Relaxed structures: P41212 TeO2(101) on I41/amd HfSiO4(110)

2 cells of TeO2(101) on 3 of HfSiO4(110), with [010] along [1-10]; the film is strained by −0.4% and −2.9% in the plane and +1.9% along its normal. The learned potential PET-MAD placed the film on the substrate, for up to three pairs of terminations. DFT then relaxed up to 6 Å on each side of the interface, with the rest of the substrate held and the rest of the film rigid, and the same atoms of each slab alone.

The interface (24 Hf, 176 O, 24 Si and 40 Te atoms), relaxed in r2SCAN+rVV10:
264
Lattice="-7.7998 5.0152 0 -0.9373 -10.0304 0 0 0 53.76" pbc="T T F"
O -2.282 -8.952 7.408
O -1.862 -6.105 7.392
O -4.569 -3.937 7.408
O -4.15 -1.09 7.392
O -6.857 1.078 7.408
O -6.438 3.926 7.392
Si -2.08 -7.524 8.189
Si -4.368 -2.509 8.189
Si -6.655 2.507 8.189
Hf -5.983 -5.017 8.45
Hf -0.47 -5.017 8.45
Hf -2.758 -0.002 8.45
O -3.43 -7.818 9.142
O -5.717 -2.802 9.142
O -8.005 2.213 9.142
O -0.745 -7.216 9.159
O -3.033 -2.201 9.159
O -5.32 2.815 9.159
O -4.552 -5.437 9.846
O -7.42 -4.588 9.835
O -1.907 -4.588 9.835
O -6.839 -0.422 9.846
O -1.327 -0.422 9.846
O -4.195 0.427 9.835
Si -3.226 -5.014 10.69
Hf -7.125 -2.506 10.658
Hf -1.613 -2.506 10.658
Si -5.513 0.001 10.69
Si -0.001 0.001 10.69
Hf -3.9 2.509 10.658
O -1.069 -8.669 11.547
O -3.089 -6.378 11.542
O -3.356 -3.654 11.547
O -5.377 -1.362 11.542
O -5.644 1.361 11.547
O -7.664 3.653 11.542
O -5.844 -6.38 12.138
O -6.117 -3.652 12.135
O -0.605 -3.652 12.135
O -8.132 -1.365 12.138
O -2.619 -1.365 12.138
O -2.892 1.363 12.135
Hf -2.081 -7.523 13
Si -5.981 -5.015 13
Si -0.469 -5.015 13
Hf -4.369 -2.508 13
Si -2.756 0 13
Hf -6.656 2.508 13
O -7.285 -5.457 13.858
O -1.773 -5.457 13.858
O -4.677 -4.574 13.858
O -4.06 -0.442 13.858
O -6.964 0.442 13.858
O -1.452 0.442 13.858
O -3.533 -7.081 14.46
O -8.429 -2.949 14.46
O -2.916 -2.949 14.46
O -5.821 -2.066 14.46
O -0.308 -2.066 14.46
O -5.204 2.066 14.46
Hf -3.225 -5.015 15.318
Si -7.125 -2.508 15.318
Si -1.612 -2.508 15.318
Hf -5.512 0 15.318
Hf 0 0 15.318
Si -3.9 2.508 15.318
O -4.976 -6.153 16.176
O -6.985 -3.877 16.176
O -1.473 -3.877 16.176
O -7.264 -1.138 16.176
O -1.752 -1.138 16.176
O -3.761 1.138 16.176
O -1.942 -8.893 16.778
O -2.22 -6.153 16.778
O -4.229 -3.877 16.778
O -4.508 -1.138 16.778
O -6.517 1.138 16.778
O -6.795 3.877 16.778
Si -2.081 -7.523 17.636
Hf -5.981 -5.015 17.636
Hf -0.469 -5.015 17.636
Si -4.369 -2.508 17.636
Hf -2.756 0 17.636
Si -6.656 2.508 17.636
O -3.385 -7.965 18.494
O -0.777 -7.081 18.494
O -5.673 -2.949 18.494
O -3.064 -2.066 18.494
O -7.96 2.066 18.494
O -5.352 2.949 18.494
O -4.529 -5.457 19.097
O -7.433 -4.574 19.097
O -1.921 -4.574 19.097
O -6.816 -0.442 19.097
O -1.304 -0.442 19.097
O -4.208 0.442 19.097
Si -3.225 -5.015 19.955
Hf -7.125 -2.508 19.955
Hf -1.612 -2.508 19.955
Si -5.512 0 19.955
Si 0 0 19.955
Hf -3.9 2.508 19.955
O -1.079 -8.663 20.816
O -3.094 -6.38 20.815
O -3.362 -3.652 20.809
O -5.37 -1.371 20.814
O -5.656 1.37 20.812
O -7.653 3.646 20.807
O -5.825 -6.39 21.441
O -6.1 -3.658 21.433
O -0.654 -3.622 21.444
O -2.603 -1.365 21.408
O -8.161 -1.336 21.404
O -2.896 1.362 21.42
Hf -2.105 -7.511 22.295
Si -5.964 -5.019 22.306
Si -0.542 -5.004 22.281
Hf -4.326 -2.534 22.275
Si -2.746 -0.004 22.267
Hf -6.65 2.535 22.27
O -7.281 -5.462 23.14
O -4.084 -0.447 23.084
O -1.449 0.414 23.146
O -6.984 0.465 23.081
O -1.823 -5.459 23.17
O -4.66 -4.6 23.177
O -8.412 -2.905 23.662
O -3.538 -7.185 23.807
O -2.885 -2.871 23.761
O -5.74 -2.106 23.751
O -0.234 -2.076 23.784
O -5.233 2.042 23.8
Hf -5.569 -0.014 24.433
Hf -0.949 -9.988 24.605
Si -7.109 -2.517 24.573
Si -1.558 -2.507 24.626
Hf -3.311 -5.058 24.732
Si -3.897 2.382 24.701
O -7.145 -1.061 25.312
O -7.112 -3.89 25.41
O -1.488 -3.943 25.393
O -3.89 0.891 25.444
O -4.881 -6.319 25.608
O -1.569 -1.192 25.565
O -2.011 -8.769 25.992
O -4.29 -3.782 26.069
O -2.378 -5.955 26.555
O -6.587 1.851 26.689
Te -0.782 -5.004 27.056
Te -2.315 0.483 27.17
O -6.973 4.484 27.192
Te -4.019 -2.443 27.349
O -5.714 -1.749 27.631
Te -7.987 -3.708 27.843
O -3.297 1.969 27.801
Te -4.395 -6.194 28.009
O -1.631 -3.671 28.116
Te -6.877 2.732 28.269
O -1.933 -9.123 28.595
O -8.307 -1.262 28.813
O -6.09 -6.688 28.909
O -4.16 -3.61 28.869
O -6.344 0.781 29.371
O -7.229 -3.831 29.564
O -3.477 -6.204 29.68
O -2.292 -1.684 29.771
Te -6.702 -0.975 29.82
Te -2.567 -3.465 30.064
Te -2.438 -7.351 31.073
Te -6.269 -4.858 31.124
O -2.935 1.483 31.226
O -6.824 4.022 31.215
O -4.159 -3.047 31.336
O -8.017 -0.492 31.282
O -0.748 -2.928 31.813
O -4.709 -0.448 31.776
Te -0.898 -1.048 32.107
Te -4.786 1.407 32.112
O -2.912 -5.96 32.266
O -6.812 -3.453 32.266
O -1.713 -8.343 32.852
O -5.613 -5.835 32.852
Te -0.457 -4.657 32.977
Te -4.357 -2.149 32.977
O -2.602 -1.548 33.316
O -6.502 0.959 33.316
O -3.603 -3.939 33.837
O -7.503 -1.431 33.837
O -3.954 1.612 33.807
O -7.854 4.12 33.807
Te -4.117 -5.743 34.002
Te -8.017 -3.235 34.002
Te -2.826 0.531 35.241
Te -6.726 3.038 35.241
O -1.662 -7.627 35.414
O -5.561 -5.119 35.414
O -0.398 -3.148 35.368
O -4.298 -0.641 35.368
O -2.147 -5.068 35.938
O -6.047 -2.561 35.938
Te -2.285 -3.212 36.262
Te -6.185 -0.704 36.262
O -3.345 1.94 36.385
O -7.244 4.448 36.385
O -2.145 -0.442 36.972
O -6.045 2.066 36.972
Te -1.826 -6.787 37.096
Te -5.726 -4.279 37.096
O -3.971 -3.678 37.435
O -7.871 -1.17 37.435
O -1.423 -3.025 37.926
O -5.323 -0.517 37.926
O -1.073 -8.576 37.956
O -4.973 -6.069 37.956
Te -0.649 -0.35 38.122
Te -4.549 2.158 38.122
Te -4.195 -1.599 39.36
Te -8.095 0.909 39.36
O -1.767 -5.278 39.488
O -5.667 -2.771 39.488
O -2.094 0.274 39.533
O -5.994 2.781 39.533
O -3.516 -7.198 40.058
O -7.416 -4.69 40.058
Te -3.654 -5.341 40.381
Te -7.554 -2.834 40.381
O -0.814 -2.697 40.505
O -4.714 -0.189 40.505
O -3.515 -2.572 41.091
O -7.415 -0.064 41.091
Te -2.259 1.114 41.216
Te -6.158 3.622 41.216
O -1.435 -8.28 41.569
O -5.335 -5.772 41.569
O -2.755 -5.081 42.037
O -6.655 -2.573 42.037
O -1.519 -0.687 42.085
O -5.419 1.821 42.085
Te -2.005 -2.497 42.245
Te -5.905 0.01 42.245
O -3.26 -7.37 43.394
Te -1.727 -6.312 43.435
O -7.16 -4.863 43.394
Te -5.627 -3.804 43.435
O -3.47 -2.006 43.763
O -7.37 0.501 43.763
O -3.616 0.586 44.301
O -7.516 3.094 44.301
Te -0.244 -0.114 44.59
Te -4.144 2.393 44.59
O -2.356 -4.913 44.655
O -6.256 -2.405 44.655
O -1.235 -7.362 45.186
O -5.135 -4.854 45.186
Te -3.538 -1.196 45.486
Te -7.438 1.311 45.486
O -1.713 -0.869 45.859
O -5.613 1.639 45.859
O -4.038 -7.1 46.062
O -7.938 -4.593 46.062
Te -3.545 -4.983 46.214
Te -7.445 -2.475 46.214
O -3.354 -3.047 46.359
O -7.254 -0.539 46.359

The strained slab of P41212 TeO2(101) alone (80 O and 40 Te atoms), relaxed in r2SCAN+rVV10:
120
Lattice="-7.7998 5.0152 0 -0.9373 -10.0304 0 0 0 33.6" pbc="T T F"
O -2.399 -5.938 7.147
O -6.298 -3.43 7.148
Te -0.735 -4.946 7.293
Te -4.634 -2.438 7.292
O -2.907 -1.108 7.423
O -6.808 1.4 7.422
O -2.764 1.714 7.647
O -6.664 4.222 7.647
Te -4.157 -6.524 8.007
Te -8.057 -4.016 8.007
O -1.514 -3.579 8.322
O -5.414 -1.073 8.322
O -4.175 -3.556 8.82
O -8.075 -1.049 8.82
Te -2.842 0.06 8.889
Te -6.743 2.568 8.889
O -0.993 0.334 9.178
O -4.893 2.841 9.178
O -3.411 -6.237 9.725
O -7.31 -3.729 9.725
Te -2.673 -3.534 10.066
O -2.329 -1.71 10.089
Te -6.573 -1.026 10.066
O -6.229 0.798 10.09
Te -2.36 -7.367 11.24
Te -6.259 -4.859 11.24
O -4.223 -3.084 11.438
O -8.124 -0.577 11.439
O -2.882 1.481 11.362
O -6.782 3.989 11.363
O -0.744 -2.972 11.92
O -4.644 -0.465 11.919
Te -0.899 -1.102 12.242
Te -4.798 1.405 12.242
O -2.911 -5.984 12.391
O -6.811 -3.477 12.391
O -1.711 -8.366 12.977
O -5.611 -5.859 12.977
Te -0.455 -4.681 13.102
Te -4.355 -2.173 13.102
O -2.6 -1.572 13.441
O -6.5 0.936 13.441
O -3.952 1.589 13.932
O -7.852 4.096 13.932
O -3.602 -3.963 13.962
O -7.501 -1.455 13.962
Te -4.115 -5.767 14.127
Te -8.015 -3.259 14.127
Te -2.824 0.507 15.366
Te -6.724 3.015 15.366
O -1.66 -7.651 15.539
O -5.56 -5.143 15.539
O -0.396 -3.172 15.493
O -4.296 -0.664 15.493
O -2.145 -5.092 16.063
O -6.045 -2.584 16.063
Te -2.283 -3.235 16.387
Te -6.183 -0.728 16.387
O -3.343 1.917 16.51
O -7.243 4.424 16.51
O -2.144 -0.466 17.097
O -6.043 2.042 17.097
Te -1.825 -6.81 17.222
Te -5.724 -4.303 17.222
O -3.969 -3.702 17.56
O -7.869 -1.194 17.56
O -1.071 -8.6 18.082
O -4.971 -6.092 18.082
O -1.422 -3.049 18.051
O -5.322 -0.541 18.051
Te -0.647 -0.374 18.247
Te -4.547 2.134 18.247
Te -4.194 -1.623 19.485
Te -8.094 0.885 19.485
O -1.765 -5.302 19.613
O -5.665 -2.794 19.613
O -2.092 0.25 19.658
O -5.992 2.758 19.658
O -3.514 -7.222 20.183
O -7.414 -4.714 20.183
Te -3.652 -5.365 20.506
Te -7.552 -2.857 20.506
O -0.812 -2.721 20.63
O -4.712 -0.213 20.63
O -3.513 -2.595 21.216
O -7.413 -0.088 21.216
Te -2.257 1.09 21.341
Te -6.157 3.598 21.341
O -1.433 -8.303 21.694
O -5.333 -5.796 21.694
O -2.754 -5.105 22.162
O -6.654 -2.597 22.162
O -1.517 -0.711 22.21
O -5.417 1.797 22.21
Te -2.003 -2.521 22.371
Te -5.903 -0.014 22.371
O -3.259 -7.394 23.519
O -7.159 -4.886 23.519
Te -1.726 -6.335 23.56
Te -5.626 -3.828 23.56
O -3.468 -2.03 23.888
O -7.368 0.478 23.888
O -3.615 0.563 24.427
O -7.514 3.07 24.427
Te -0.242 -0.138 24.715
Te -4.142 2.37 24.715
O -2.354 -4.936 24.78
O -6.254 -2.429 24.78
O -1.233 -7.385 25.311
O -5.133 -4.878 25.311
Te -3.536 -1.22 25.61
Te -7.436 1.287 25.61
O -1.711 -0.892 25.984
O -5.611 1.615 25.984
O -4.036 -7.124 26.187
O -7.936 -4.616 26.187
Te -3.543 -5.006 26.339
Te -7.443 -2.499 26.339
O -3.352 -3.071 26.485
O -7.252 -0.563 26.485
